Relaxed crystal structures

CaFeO2 (P4/mmm), relaxed in r2SCAN:
{"group": "P4/mmm", "cell": {"a": 3.908, "c": 3.209}, "sites": [["Ca", "1d", 0.5, 0.5, 0.5], ["Fe", "1a", 0, 0, 0], ["O", "2f", 0, 0.5, 0]]}

MnPdO2 (C2/m), relaxed in r2SCAN:
{"group": "C2/m", "cell": {"a": 4.966, "b": 3.033, "c": 6.353, "beta": 107.14}, "sites": [["Mn", "2a", 0, 0, 0], ["Pd", "2d", 0, 0.5, 0.5], ["O", "4i", 0.387, 0, 0.1672]]}
